Relaxed structures: amorphous SiO2/HfO2 with an oxide layer of 75% Ba and 25% Nd

Each slab has the added oxide between SiO2 below and HfO2 above. Learned potentials melted, quenched and relaxed it. DFT then relaxed only its middle, for up to 12 steps.

A slab (Ba6Hf24Nd2O105Si24), relaxed in r2SCAN:
161
Lattice="10.5 0 0 0 10.5 0 0 0 30" pbc="T T F"
O 0.8 4.905 5.444
O 2.121 7.28 5.428
O 3.674 9.359 5.733
O 4.831 1.484 5.838
O 0.813 2.128 5.79
O 10.127 7.461 5.799
O 3.021 3.514 5.905
Si 0.868 6.426 6.012
O 6.137 9.443 6.069
Si 1.425 3.586 6.193
O 0.05 10.174 6.202
Si 4.831 10.38 6.312
Si 3.241 7.932 6.4
Si 4.372 2.923 6.593
O 5.405 4.219 6.578
O 4.287 6.705 6.584
O 6.742 6.724 6.821
Si 9.913 8.779 6.753
Si 0.687 0.964 6.939
O 8.355 8.876 6.983
Si 6.857 8.357 7.065
Si 5.452 5.758 7.191
O 1.055 6.288 7.63
O 2.126 0.716 7.682
O 1.073 3.748 7.768
O 2.691 8.242 7.917
O 4.603 10.493 7.904
O 4.023 2.496 8.136
O 10.264 1.556 8.163
O 0.096 8.623 8.215
Si 3.498 0.993 8.534
Si 1.317 7.613 8.52
O 6.269 8.581 8.55
O 5.309 5.519 8.798
Si 0.381 2.865 8.922
O 9.581 3.648 9.458
O 7.225 4.415 9.851
O 3.519 0.728 10.104
O 1.427 7.243 10.084
Si 6.463 8.536 10.115
O 7.737 1.789 10.168
Si 6.129 5.526 10.187
O 1.287 2.606 10.277
Si 8.274 3.315 10.331
O 7.676 9.525 10.463
O 6.736 7.001 10.551
O 5.053 9.026 10.78
Si 8.024 0.473 11.129
Si 3.838 10.018 11.113
O 2.449 9.257 11.369
O 5.28 5.12 11.481
Si 1.695 7.8 11.58
O 3.072 3.834 11.733
Si 1.583 3.239 11.773
O 9.397 0.565 11.858
O 8.55 3.651 11.9
O 0.549 4.459 12.068
O 6.785 0.54 12.268
O 0.304 8.212 12.357
O 4.205 0.234 12.536
O 5.301 2.705 12.539
Si 4.483 4.128 12.47
O 2.567 6.977 12.613
Si 9.574 4.586 12.767
O 9.2 6.178 12.774
Si 5.481 1.18 12.994
O 1.511 2.253 13.107
Si 9.934 7.431 13.511
O 4.364 4.693 13.962
Ba 8.716 1.54 14.066
Ba 2.16 9.849 14.096
O 9.481 3.998 14.223
O 8.886 8.406 14.282
O 5.706 0.946 14.549
Ba 6.4 8.956 14.628
Nd 2.592 6.066 14.715
Si 1.601 2.501 14.787
O 0.385 7.061 14.784
O 1.78 4.018 15.263
O 2.812 1.572 15.404
O 0.328 1.738 15.453
O 4.062 8.052 15.49
Ba 4.967 3.002 16.079
O 8.291 10.074 16.234
Hf 9.743 8.59 16.293
O 1.022 9.431 16.266
O 7.582 2.362 16.355
Ba 9.155 4.571 16.562
O 5.292 5.895 17.241
O 2.441 6.418 17.166
Nd 1.3 0.857 17.394
Hf 4.142 7.554 17.368
O 9.239 7.159 17.453
Hf 8.231 1.061 17.575
O 9.816 2.294 18.044
O 5.765 8.754 18.32
O 9.896 10.019 18.321
O 3.363 1.382 18.503
O 3.173 9.118 18.547
O 6.528 0.849 18.698
O 6.556 3.57 18.697
O 3.486 4.005 18.662
O 0.148 4.656 18.692
Hf 1.994 5.372 18.794
Hf 4.709 0.031 19.054
Hf 5.388 5.136 19.083
O 3.913 6.602 19.466
O 6.749 6.425 19.846
Hf 10.155 3.042 19.926
O 0.953 1.41 19.961
Ba 9.423 6.561 20.035
O 1.415 6.768 20.054
Hf 6.558 8.291 20.14
O 8.628 1.405 20.174
Hf 3.236 2.646 20.184
Hf 10.066 10.404 20.199
Hf 6.762 2.399 20.26
Hf 2.801 8.119 20.288
O 4.876 1.367 20.57
O 1.555 3.88 20.654
O 8.415 3.918 20.71
O 8.329 9.129 20.65
O 4.783 9.162 20.721
O 4.892 3.911 20.76
O 1.25 9.348 20.771
O 3.101 2.691 22.365
O 6.598 2.693 22.366
O 10.1 2.687 22.369
O 3.1 7.939 22.381
O 6.598 7.94 22.381
O 10.099 7.936 22.379
O 3.1 5.217 22.565
O 6.605 5.217 22.57
O 10.102 5.215 22.566
O 3.1 10.465 22.568
O 6.603 10.465 22.57
O 10.101 10.46 22.573
Hf 1.351 4.102 22.851
Hf 4.851 4.105 22.851
Hf 8.353 4.103 22.854
Hf 1.352 9.351 22.864
Hf 4.851 9.352 22.864
Hf 8.35 9.35 22.866
Hf 3.102 1.441 23.95
Hf 6.601 1.441 23.951
Hf 10.102 1.436 23.952
Hf 3.101 6.684 23.96
Hf 6.603 6.686 23.962
Hf 10.102 6.683 23.96
O 1.354 2.731 24.321
O 4.847 2.733 24.321
O 8.347 2.73 24.323
O 1.351 7.978 24.336
O 4.85 7.978 24.336
O 8.346 7.977 24.337
O 1.351 0.293 24.382
O 4.851 0.294 24.381
O 8.351 0.291 24.386
O 1.35 5.537 24.381
O 4.851 5.538 24.38
O 8.356 5.537 24.384

A slab (Ba6Hf24Nd2O105Si24), relaxed in r2SCAN:
161
Lattice="10.5 0 0 0 10.5 0 0 0 30" pbc="T T F"
O 8.537 1.519 5.427
O 7.318 6.586 5.529
O 7.627 9.33 5.464
O 8.149 4.062 5.702
O 9.685 7.836 5.659
O 0.241 3.421 5.77
O 1.026 5.926 5.934
Si 9.214 2.897 6.086
O 5.529 4.662 6.074
Si 8.112 7.9 6.094
Si 7.677 0.293 6.158
O 2.837 4.144 6.321
Si 7.079 5.138 6.264
Si 0.442 7.311 6.512
O 6.146 0.677 6.591
Si 1.261 4.443 6.571
O 1.574 8.473 6.778
Si 4.309 4.074 7
O 4.557 2.524 7.312
O 8.451 0.153 7.576
O 9.367 2.627 7.684
O 7.882 7.853 7.715
Si 5.653 1.527 7.911
O 7.405 5.312 7.856
O 10.353 6.924 7.963
O 3.285 7.091 8.076
O 0.984 4.418 8.191
Si 2.449 8.462 8.162
Si 8.473 1.536 8.444
O 4.376 4.827 8.434
O 7.002 2.208 8.514
O 3.362 9.729 8.509
Si 7.291 6.694 8.704
O 5.745 7.101 8.852
Si 4.351 6.326 9.01
O 5.064 0.865 9.236
Si 0.175 7.278 9.53
O 1.457 8.284 9.469
Si 1.054 4.415 9.79
Si 4.065 10.3 9.884
O 8.92 1.349 9.983
O 7.973 6.31 10.07
O 0.275 3.099 10.207
O 0.529 5.874 10.258
O 4.017 6.22 10.592
O 9.688 8.017 10.608
O 4.991 9.166 10.609
O 2.406 4.202 10.672
O 2.99 0.36 10.927
Si 9.65 2.33 11.044
Si 8.441 7.203 11.332
Si 3.419 5.093 11.616
O 8.813 3.464 11.796
O 7.221 8.133 11.791
O 10.49 1.343 12.041
Si 5.913 9.11 11.97
O 4.348 3.793 12.089
O 6.613 0.074 12.185
O 8.957 6.156 12.433
Nd 2.498 1.871 12.546
O 6.738 4.821 12.479
Ba 2.164 8.527 12.492
Si 8.339 4.665 12.844
O 2.87 5.861 12.89
Si 5.627 3.869 13.173
O 4.963 8.713 13.18
O 6.236 2.372 13.324
Si 6.909 0.922 13.525
Si 10.136 0.836 13.61
O 8.518 1.15 13.791
O 10.459 9.781 13.775
O 3.37 0.544 13.943
O 8.643 4.321 14.333
O 0.702 1.763 14.409
O 5.064 4.379 14.552
O 6.332 0.216 14.857
O 2.851 8.425 14.932
Nd 3.805 6.229 15.15
Hf 4.441 9.663 15.11
O 1.597 5.797 15.948
O 5.356 8.015 15.885
Ba 7.868 8.831 16.037
Ba 7.935 2.813 16.13
Ba 1.115 9.78 16.134
Ba 1.987 3.11 16.481
O 9.338 0.557 16.844
O 3.845 0.101 16.926
O 9.951 7.28 16.899
Si 0.391 5.94 16.98
O 10.188 4.451 17.148
O 3.991 4.815 17.079
Ba 4.537 7.463 18.326
O 5.889 2.324 18.511
O 0.938 6.171 18.574
O 8.435 9.203 18.599
Hf 4.588 0.734 18.744
O 0.579 2.203 18.701
O 8.533 2.473 18.697
O 6.197 5.563 18.652
O 0.518 9.411 18.728
O 5.799 9.636 18.66
Hf 9.552 0.573 18.777
Hf 4.749 4.122 18.751
O 3.304 2.558 18.893
O 8.854 5.813 19.011
Hf 9.682 7.668 19.075
Hf 9.748 4.002 19.174
O 3.441 5.107 19.867
O 2.964 0.335 19.954
O 2.856 7.811 20.137
Hf 1.827 2.161 20.237
Hf 7.007 9.318 20.25
O 8.189 0.568 20.341
Hf 7.092 2.35 20.288
Hf 7.209 5.854 20.332
Hf 1.898 6.057 20.364
Hf 1.685 9.365 20.37
O 8.26 7.666 20.536
O 0.754 4.085 20.621
O 5.644 0.728 20.714
O 5.754 3.995 20.732
O 8.331 4.028 20.662
O 5.79 7.589 20.724
O 0.491 0.64 20.775
O 0.387 7.639 20.781
O 1.632 2.356 22.423
O 6.879 2.361 22.403
O 1.63 5.861 22.426
O 6.877 5.865 22.405
O 1.631 9.363 22.425
O 6.877 9.372 22.401
O 4.35 2.363 22.607
O 9.604 2.358 22.611
O 4.348 5.865 22.603
O 9.605 5.861 22.613
O 4.348 9.364 22.605
O 9.604 9.361 22.609
Hf 0.222 0.61 22.905
Hf 5.467 0.614 22.886
Hf 0.219 4.109 22.908
Hf 5.466 4.114 22.886
Hf 0.22 7.612 22.908
Hf 5.465 7.616 22.884
Hf 2.886 2.36 24.005
Hf 8.127 2.359 23.992
Hf 2.886 5.862 24.006
Hf 8.127 5.862 23.992
Hf 2.886 9.362 24.006
Hf 8.128 9.363 23.99
O 1.591 0.614 24.383
O 4.035 0.611 24.423
O 6.835 0.618 24.362
O 9.277 0.608 24.424
O 1.589 4.111 24.382
O 4.034 4.114 24.421
O 6.834 4.116 24.359
O 9.273 4.109 24.423
O 1.591 7.613 24.383
O 4.035 7.612 24.422
O 6.835 7.621 24.355
O 9.275 7.612 24.425

A slab (Ba6Hf24Nd2O105Si24), relaxed in r2SCAN:
161
Lattice="10.5 0 0 0 10.5 0 0 0 30" pbc="T T F"
O 0.289 7.352 5.396
O 8.168 8.371 5.394
O 5.524 9.154 5.525
O 7.539 0.433 5.554
O 8.546 5.795 5.603
O 2.95 8.216 5.601
O 7.878 3.098 5.929
Si 9.219 7.242 5.928
Si 7.068 9.426 5.996
O 3.415 0.221 6.256
O 9.895 1.526 6.323
O 10.325 4.081 6.301
Si 1.636 7.568 6.322
Si 4.06 9.236 6.255
Si 8.265 1.59 6.431
O 1.94 2.366 6.449
Si 8.732 4.411 6.422
Si 0.412 2.685 6.865
O 2.099 6.208 7.095
Si 2.875 1.327 7.3
O 9.375 7.399 7.546
O 1.203 8.597 7.512
O 7.112 9.356 7.628
O 4.313 8.902 7.806
O 4.19 2.051 7.946
O 7.849 1.303 8.01
O 8.316 4.594 7.966
Si 10.303 8.498 8.309
O 9.588 9.929 8.259
O 1.874 0.763 8.49
O 0.317 2.795 8.494
O 5.764 4.244 8.495
O 3.12 4.274 8.52
Si 2.657 5.803 8.569
Si 8.041 10.284 8.595
Si 4.426 3.384 8.848
O 3.954 6.67 9.025
Si 7.291 4.303 9.219
Si 4.123 8.245 9.267
Si 0.807 1.601 9.482
O 1.516 6.132 9.675
O 0.065 8.141 9.867
O 7.741 2.923 9.988
O 7.421 10.132 10.044
O 2.719 8.615 10.059
O 9.886 1.199 10.199
O 5.38 8.535 10.21
O 7.619 5.454 10.322
O 4.507 3.126 10.448
Si 1.506 7.632 10.492
O 1.741 2.04 10.708
Si 8.678 2.057 11.02
Nd 9.993 5.489 11.1
Si 6.274 9.62 11.085
O 4.622 5.592 11.647
O 5.213 0.193 11.675
O 9.515 3.267 11.841
Si 4.3 4.05 11.789
O 1.294 7.173 11.97
O 7.998 1.153 12.09
Si 2.139 2.313 12.244
O 2.726 3.83 12.234
Nd 6.685 6.534 12.315
O 6.905 8.804 12.286
O 9.054 6.899 12.387
O 3.12 1.181 12.807
O 5.129 3.352 12.999
Si 4.423 0.22 13.099
O 0.909 2.249 13.274
Si 10.079 3.21 13.441
O 0.022 4.797 13.506
Ba 3.096 6.867 13.803
O 3.916 9.383 13.787
Ba 8.7 10.039 13.795
O 7.844 5.014 13.918
O 5.237 1.097 14.266
Hf 9.404 6.404 14.314
O 5.453 5.867 14.368
Si 4.989 2.714 14.486
O 9.268 2.47 14.567
O 7.717 7.594 14.608
Si 6.635 4.99 14.982
O 10.489 8 15.036
O 6.228 3.415 15.332
O 3.713 2.937 15.426
Ba 2.712 0.677 15.914
O 9.78 5.789 16.301
O 2.319 6.958 16.286
Hf 6.833 7.992 16.277
O 7.11 5.55 16.439
O 7.505 9.886 16.418
Ba 8.206 2.251 16.791
O 5.04 7.298 16.833
Hf 0.509 7.362 16.839
O 4.448 9.905 17.375
O 8.276 7.849 17.664
Hf 3.465 8.098 17.655
O 1.457 9.03 17.7
Ba 4.412 4.676 17.788
Hf 8.484 5.693 18.004
O 9.887 0.522 18.154
Hf 8.207 9.836 18.417
O 8.923 3.909 18.552
O 6.836 0.781 18.701
O 2.929 6.467 18.782
O 10.239 6.586 18.793
O 2.74 0.677 18.956
O 6.67 5.889 19.014
Hf 5.138 10.323 19.233
Hf 0.89 10.253 19.333
O 6.653 8.92 19.64
O 2.816 3.518 19.669
O 4.077 8.596 19.658
O 9.513 9.252 19.945
Ba 0.079 3.747 20.383
Hf 6.49 7.108 20.494
O 1.429 8.628 20.48
Hf 2.981 1.871 20.567
Hf 2.938 7.186 20.601
Hf 10.177 7.488 20.603
O 4.714 0.89 20.938
O 1.149 1.081 20.987
O 1.205 6.121 21.133
O 4.747 6.308 21.116
O 8.363 6.498 21.05
O 3.013 2.24 22.742
O 6.509 2.237 22.741
O 10.012 2.235 22.741
O 3.005 7.489 22.736
O 6.512 7.486 22.738
O 10.014 7.486 22.738
O 3.011 4.962 22.932
O 6.513 4.961 22.932
O 10.012 4.957 22.928
O 3.012 10.214 22.933
O 6.512 10.21 22.93
O 10.012 10.21 22.929
Hf 1.263 0.83 23.224
Hf 4.763 0.831 23.224
Hf 8.262 0.828 23.223
Hf 1.261 6.08 23.22
Hf 4.761 6.078 23.22
Hf 8.264 6.077 23.221
Hf 3.011 3.495 24.325
Hf 6.511 3.493 24.323
Hf 10.012 3.493 24.323
Hf 3.01 8.743 24.321
Hf 6.511 8.743 24.32
Hf 10.012 8.742 24.321
O 1.262 2.203 24.696
O 4.763 2.203 24.697
O 8.261 2.201 24.692
O 1.26 4.644 24.75
O 4.761 4.645 24.75
O 1.261 7.451 24.694
O 4.758 7.453 24.688
O 8.264 7.452 24.691
O 4.762 9.893 24.75
O 8.261 9.892 24.749
O 8.263 4.644 24.751
O 1.26 9.894 24.75

A slab (Ba6Hf24Nd2O105Si24), relaxed in r2SCAN:
161
Lattice="10.5 0 0 0 10.5 0 0 0 30" pbc="T T F"
O 8.62 4.161 5.372
O 0.747 5.16 5.53
O 5.714 4.137 5.564
O 2.702 7.331 5.657
O 5.277 7.773 5.844
O 3.892 2.138 5.992
Si 7.195 4.681 6.042
O 7.341 6.293 5.981
Si 10.064 4.243 6.191
Si 2.022 5.938 6.247
O 3.81 9.864 6.169
O 3.202 4.806 6.28
Si 4.367 3.67 6.415
Si 3.845 8.242 6.412
O 0.061 2.708 6.541
O 7.486 8.92 6.63
Si 6.628 7.547 6.698
O 9.301 0.423 6.81
Si 3.911 0.792 6.95
O 9.757 8.275 7.543
Si 8.727 9.537 7.461
O 7.202 4.192 7.58
O 9.688 4.899 7.643
O 1.394 6.51 7.629
Si 9.943 1.676 7.665
O 5.21 1.019 7.946
O 2.667 0.768 7.96
O 4.679 3.568 8.004
O 3.847 7.892 8.016
O 6.277 7.185 8.264
Si 0.535 7.675 8.35
Si 8.517 4.153 8.5
O 8.979 2.593 8.617
O 1.433 8.998 8.594
O 0.371 0.977 8.796
Si 5.148 2.332 8.932
O 8.257 10.079 8.912
Si 1.675 0.043 8.998
Si 4.896 7.31 9.122
O 4.162 5.918 9.479
O 0.169 7.061 9.767
O 1.866 4.274 9.909
O 3.957 1.941 10.031
O 8.557 4.832 9.99
O 6.183 2.875 10.06
Si 3.087 5.107 10.413
O 2.113 0.262 10.486
O 5.284 8.018 10.517
Si 8.193 9.865 10.516
O 6.695 10.218 10.962
Ba 0.394 2.503 11.204
Si 0.855 6.907 11.208
O 9.485 0.152 11.252
O 2.385 6.386 11.342
O 8.694 8.467 11.277
Si 3.414 0.989 11.387
Si 5.207 3.069 11.449
O 4.125 4.311 11.409
Si 8.842 5.282 11.523
Si 5.521 9.241 11.61
O 4.096 9.992 11.657
O 10.294 5.885 11.887
O 0.756 8.361 11.944
Si 9.917 9.26 12.094
O 4.786 1.735 12.245
O 7.533 5.943 12.264
O 2.372 1.653 12.428
O 6.297 3.594 12.491
O 8.828 3.99 12.579
Si 7.333 4.529 13.142
O 5.892 8.757 13.087
Ba 4.311 6.72 13.479
O 9.823 9.546 13.657
O 10.163 1.857 13.804
O 4.301 4.444 14.406
Si 9.535 0.55 14.504
Ba 5.224 0.487 14.593
Ba 2.134 2.983 14.558
O 7.945 0.512 14.694
O 7.042 4.644 14.709
O 2.921 7.323 15.509
Ba 9.201 3.53 15.675
O 3.095 0.576 15.782
Hf 5.519 4.228 15.938
Ba 7.936 8.604 15.857
O 10.311 0.349 15.957
Nd 1.616 9.076 16.068
O 6.436 2.429 16.282
O 5.928 6.201 16.419
O 10.251 7.582 16.521
O 3.722 3.3 16.712
O 5.971 9.947 17.35
O 1.151 2.589 17.391
Hf 3.048 1.624 17.5
Nd 3.406 6.259 17.502
O 8.663 2.432 17.817
O 8.531 5.13 17.841
Hf 6.88 1.287 17.891
O 1.251 5.346 17.87
O 1.572 0.09 18.044
O 8.618 10.416 17.976
O 5.346 4.548 18.114
Hf 10.322 1.218 18.162
Hf 10.099 6.496 18.159
O 2.432 8.151 18.161
Hf 6.632 6.207 18.322
O 8.087 7.649 18.409
O 4.874 1.373 18.55
O 5.197 7.541 18.848
Hf 5.135 9.483 19.174
Hf 1.46 3.956 19.395
O 2.902 2.531 19.451
O 6.819 2.61 19.543
Hf 8.559 3.762 19.483
O 10.431 7.981 19.49
Hf 8.697 9.194 19.532
Hf 1.59 9.255 19.541
Hf 4.803 3.33 19.607
O 10.332 2.628 19.661
O 3.278 4.998 19.896
O 6.854 10.19 19.932
O 10.332 10.461 19.948
O 7.009 5.208 20.03
O 10.216 5.17 19.963
O 3.392 10.111 19.983
O 1.575 3.916 21.615
O 5.073 3.921 21.612
O 8.582 3.915 21.614
O 1.578 9.165 21.622
O 5.077 9.169 21.62
O 8.586 9.164 21.623
O 1.574 1.193 21.818
O 5.075 1.195 21.812
O 8.578 1.191 21.817
O 1.576 6.443 21.816
O 5.078 6.447 21.808
O 8.578 6.444 21.812
Hf 3.324 0.081 22.105
Hf 6.825 0.082 22.104
Hf 10.327 0.079 22.109
Hf 3.327 5.333 22.096
Hf 6.827 5.334 22.095
Hf 10.327 5.33 22.1
Hf 1.575 2.67 23.203
Hf 5.074 2.671 23.197
Hf 8.576 2.668 23.201
Hf 1.578 7.916 23.207
Hf 5.079 7.917 23.202
Hf 8.58 7.915 23.206
O 3.325 1.525 23.627
O 6.823 1.524 23.625
O 10.324 1.522 23.631
O 3.324 3.965 23.571
O 6.823 3.964 23.567
O 10.325 3.964 23.576
O 3.331 6.77 23.624
O 6.827 6.771 23.623
O 10.326 6.769 23.628
O 3.326 9.213 23.579
O 6.829 9.213 23.576
O 10.33 9.211 23.585

A slab (Ba6Hf24Nd2O105Si24), relaxed in r2SCAN:
161
Lattice="10.5 0 0 0 10.5 0 0 0 30" pbc="T T F"
O 6.755 5.609 5.481
O 3.919 6.022 5.471
O 9.316 6.219 5.488
O 10.026 8.776 5.487
O 8.464 3.611 5.655
O 1.366 6.71 5.653
O 8.96 0.891 5.87
Si 8.218 5.173 6.054
Si 10.4 7.28 6.055
O 2.693 2.35 6.168
O 5.055 3.831 6.222
Si 5.292 5.45 6.154
O 0.951 0.298 6.335
Si 9.948 10.167 6.337
Si 2.692 6.386 6.505
Si 8.991 2.382 6.574
Si 4.161 2.634 6.839
O 0.071 2.704 6.846
O 4.995 1.237 6.862
Si 1.38 1.749 6.933
O 3.12 7.67 7.399
O 5.401 6.365 7.521
O 5.299 9.043 7.473
O 2.547 5.173 7.598
O 8.339 5.241 7.673
O 10.437 7.407 7.686
O 9.418 9.768 7.835
O 8.08 2.36 7.928
Si 5.199 0.071 7.988
Si 4.609 7.704 8.056
O 3.86 3.095 8.361
O 1.715 1.569 8.496
O 6.625 0.3 8.696
Si 9.597 8.398 8.685
Si 3.162 4.442 8.926
O 3.906 0.121 8.966
O 8.208 7.57 8.955
Si 8.342 5.941 9.114
Si 7.556 1.533 9.276
Si 2.427 0.477 9.519
O 1.862 9.377 9.616
O 6.908 5.55 9.746
O 4.891 7.61 9.661
O 4.368 5.128 9.794
O 1.981 4.378 10.019
O 9.571 5.405 9.988
O 9.915 8.979 10.142
O 8.646 0.856 10.324
O 6.782 2.593 10.292
Si 5.508 6.173 10.258
Si 0.883 8.711 10.737
O 2.549 1.024 10.978
O 0.733 7.113 10.989
Si 10.093 6.005 11.417
Si 2.165 4.837 11.59
O 5.916 6.547 11.786
Ba 4.46 9.553 11.844
Si 8.175 0.319 11.852
Si 6.755 2.892 11.914
O 6.889 9.938 11.894
O 0.548 4.871 12.126
O 2.993 6.074 12.067
O 1.176 9.474 12.103
O 8.734 6.421 12.202
O 2.733 3.481 12.296
O 7.207 4.353 12.45
Ba 0.765 1.846 12.465
O 5.275 2.601 12.498
O 7.854 1.834 12.564
Si 7.192 5.996 12.711
O 9.391 10.274 12.845
Si 3.889 2.962 13.356
Si 0.278 9.425 13.505
O 3.284 1.524 13.887
O 0.13 7.945 14.009
O 3.197 8.627 14.003
O 6.893 6.521 14.181
O 0.969 0.03 14.442
Nd 2.812 6.412 14.449
O 4.025 4.094 14.49
Hf 3.253 10.277 15.023
O 5.24 10.096 15.068
Ba 7.535 0.775 15.232
Nd 6.023 7.97 15.939
Ba 6.1 4.455 16.063
O 4.236 6.617 16.215
O 1.595 6.055 16.265
Ba 9.829 7.24 16.344
O 7.709 9.384 16.838
O 7.644 2.563 16.872
O 2.84 10.356 16.915
O 7.475 6.416 16.991
Ba 2.469 2.639 17.409
Hf 2.905 6.067 17.829
O 4.202 4.502 17.917
O 0.556 8.277 18.323
O 0.956 0.9 18.496
O 6.006 0.917 18.504
O 1.462 4.676 18.517
O 3.2 7.964 18.489
O 5.914 8.011 18.474
Hf 2.012 9.643 18.63
Hf 7.515 2.499 18.812
O 6.682 4.432 18.824
Hf 7.212 9.709 18.762
Hf 7.414 6.393 18.959
O 8.521 0.644 19.334
O 9.326 5.939 19.331
O 9.337 3.042 19.446
O 8.356 8.234 19.562
O 3.782 2.618 19.733
Hf 4.867 4.358 19.896
O 3.744 6.052 19.93
Hf 0.21 4.522 19.986
O 3.537 9.932 19.982
Hf 10.332 1.198 20.057
Hf 10.244 7.824 20.081
Hf 4.601 7.937 20.052
Hf 4.832 1 20.166
O 0.709 9.711 20.511
O 6.239 2.624 20.575
O 1.023 2.737 20.643
O 0.967 6.327 20.648
O 6.15 6.352 20.57
O 6.076 9.69 20.564
O 4.957 0.989 22.221
O 10.207 0.995 22.219
O 4.961 4.49 22.222
O 10.211 4.496 22.221
O 4.963 7.995 22.224
O 10.214 7.988 22.222
O 2.232 0.989 22.415
O 7.482 0.991 22.418
O 2.236 4.49 22.417
O 7.486 4.491 22.416
O 2.241 7.989 22.416
O 7.488 7.988 22.417
Hf 1.118 2.74 22.702
Hf 6.368 2.741 22.705
Hf 1.12 6.241 22.706
Hf 6.372 6.24 22.706
Hf 1.121 9.738 22.702
Hf 6.369 9.739 22.706
Hf 3.703 0.988 23.804
Hf 8.953 0.99 23.803
Hf 3.704 4.487 23.805
Hf 8.955 4.49 23.805
Hf 3.707 7.989 23.807
Hf 8.957 7.989 23.806
O 2.554 2.737 24.232
O 4.995 2.739 24.174
O 7.805 2.742 24.233
O 10.245 2.743 24.171
O 2.557 6.24 24.235
O 4.998 6.237 24.175
O 7.808 6.239 24.234
O 10.249 6.24 24.177
O 2.556 9.738 24.231
O 4.998 9.741 24.179
O 7.807 9.739 24.232
O 10.247 9.742 24.17

A slab (Ba6Hf24Nd2O105Si24), relaxed in r2SCAN:
161
Lattice="10.5 0 0 0 10.5 0 0 0 30" pbc="T T F"
O 10.09 9.16 5.401
O 9.346 1.275 5.485
O 10.116 6.56 5.47
O 9.196 4.045 5.616
O 2.081 8.043 5.71
Si 0.441 7.893 5.982
O 7.469 5.895 6.151
Si 9.2 10.285 6.176
Si 9.087 5.543 6.261
O 4.703 9.292 6.3
O 7.614 9.796 6.273
Si 9.341 2.633 6.405
O 5.853 1.203 6.467
O 4.55 5.86 6.457
Si 3.198 8.731 6.782
Si 6.062 10.117 6.812
O 5.995 3.833 6.928
Si 6.083 5.442 6.924
O 0.166 2.857 7.308
Si 6.465 2.39 7.41
O 8.076 2.392 7.385
O 2.293 9.936 7.376
O 0.282 7.858 7.623
O 10.027 10.475 7.582
O 1.754 5.787 7.725
Si 3.392 6.002 7.658
O 9.614 5.577 7.838
O 3.493 7.612 7.935
Si 1.002 10.329 8.276
O 6.267 6.156 8.367
Si 0.398 6.431 8.434
O 6.15 9.936 8.428
O 3.85 4.76 8.628
Si 0.568 2.601 8.85
O 1.461 1.271 8.857
O 6.029 2.026 8.928
Si 5.251 5.378 9.5
Si 6.21 0.547 9.581
O 9.645 2.306 9.57
O 1.374 3.713 9.671
O 0.825 9.555 9.699
O 0.293 6.527 10.021
O 7.723 0.405 10.117
O 6.219 4.356 10.319
Si 8.817 1.468 10.623
O 4.71 6.47 10.584
O 5.128 0.385 10.755
O 3.203 2.244 10.915
Si 2.079 3.43 11.137
Si 0.513 9.908 11.255
O 9.822 0.532 11.495
O 8.014 2.57 11.51
O 3.013 4.72 11.529
Si 0.693 7.066 11.519
O 2.305 7.235 11.51
Si 4.384 1.503 11.703
Si 6.702 3.541 11.659
Si 3.553 6.227 11.78
O 10.455 8.485 11.792
O 5.491 2.611 12.144
O 1.744 10.421 12.118
O 1.061 3.16 12.294
O 0.174 6.094 12.689
O 7.123 4.606 12.788
Ba 6.618 7.21 12.931
O 3.949 0.794 13.073
O 4.249 6.356 13.192
Si 2.459 0.258 13.578
Ba 9.769 2.015 13.865
Si 10.003 6.23 14.204
O 8.958 7.45 14.273
O 1.716 1.443 14.396
Ba 2.685 4.043 14.44
O 9.206 4.788 14.402
Si 7.561 4.476 14.458
O 2.535 9.533 14.568
O 7.466 2.983 14.971
O 6.78 5.734 15.031
O 0.677 6.231 15.311
O 9.636 0.17 15.694
O 4.253 3.006 16.093
Nd 8.629 8.708 16.274
Nd 1.334 0.002 16.374
Ba 6.069 1.199 16.505
Ba 5.003 6.651 16.612
O 2.823 5.256 16.881
O 6.475 8.851 16.998
O 2.81 8.356 17.072
Hf 1.467 6.764 17.157
O 1.792 2.283 17.343
O 0.101 8.362 17.256
Ba 9.846 3.345 17.718
Hf 3.394 3.388 17.756
O 0.597 5.474 18.406
O 7.741 2.075 18.456
O 4.975 2.303 18.573
O 7.964 4.849 18.686
O 4.959 4.865 18.672
O 8.379 7.606 18.667
O 4.803 10.212 18.743
O 8.415 10.02 18.8
O 1.305 10.22 18.787
Hf 3.121 9.02 18.97
O 4.571 7.63 19.136
Hf 6.599 8.811 19.099
Hf 6.527 3.533 19.211
Hf 10.093 8.76 19.276
O 1.679 7.611 19.353
O 10.08 2.016 19.962
O 2.932 2.117 20.125
Hf 8.285 1.014 20.206
Hf 8.303 6.119 20.214
Hf 4.728 1.066 20.293
Hf 1.049 5.917 20.344
Hf 4.86 6.035 20.326
Hf 1.269 1.047 20.352
O 6.601 7.279 20.442
O 9.99 7.307 20.61
O 6.508 2.141 20.692
O 2.978 5.23 20.708
O 6.543 10.104 20.7
O 6.493 4.816 20.831
O 9.934 4.794 20.814
O 3.059 10.075 20.79
O 10.047 10.109 20.818
O 1.248 0.787 22.442
O 4.76 0.782 22.447
O 8.26 0.786 22.444
O 1.243 6.035 22.439
O 4.759 6.031 22.441
O 8.248 6.037 22.442
O 1.249 3.511 22.633
O 4.752 3.506 22.631
O 8.249 3.51 22.635
O 1.254 8.761 22.629
O 4.757 8.758 22.634
O 8.255 8.76 22.639
Hf 3 4.625 22.92
Hf 6.501 4.628 22.925
Hf 9.998 4.629 22.923
Hf 3.005 9.877 22.926
Hf 6.508 9.877 22.928
Hf 10.005 9.881 22.926
Hf 1.249 2.044 24.024
Hf 4.753 2.044 24.026
Hf 8.252 2.044 24.026
Hf 1.251 7.295 24.019
Hf 4.754 7.291 24.023
Hf 8.254 7.291 24.027
O 3.002 0.752 24.393
O 6.508 0.753 24.397
O 10.005 0.753 24.4
O 3.001 6.002 24.385
O 6.503 6.002 24.399
O 9.998 6.003 24.395
O 3.001 3.193 24.451
O 6.498 3.195 24.454
O 10 3.196 24.453
O 3.002 8.442 24.451
O 6.502 8.443 24.456
O 10.008 8.444 24.453
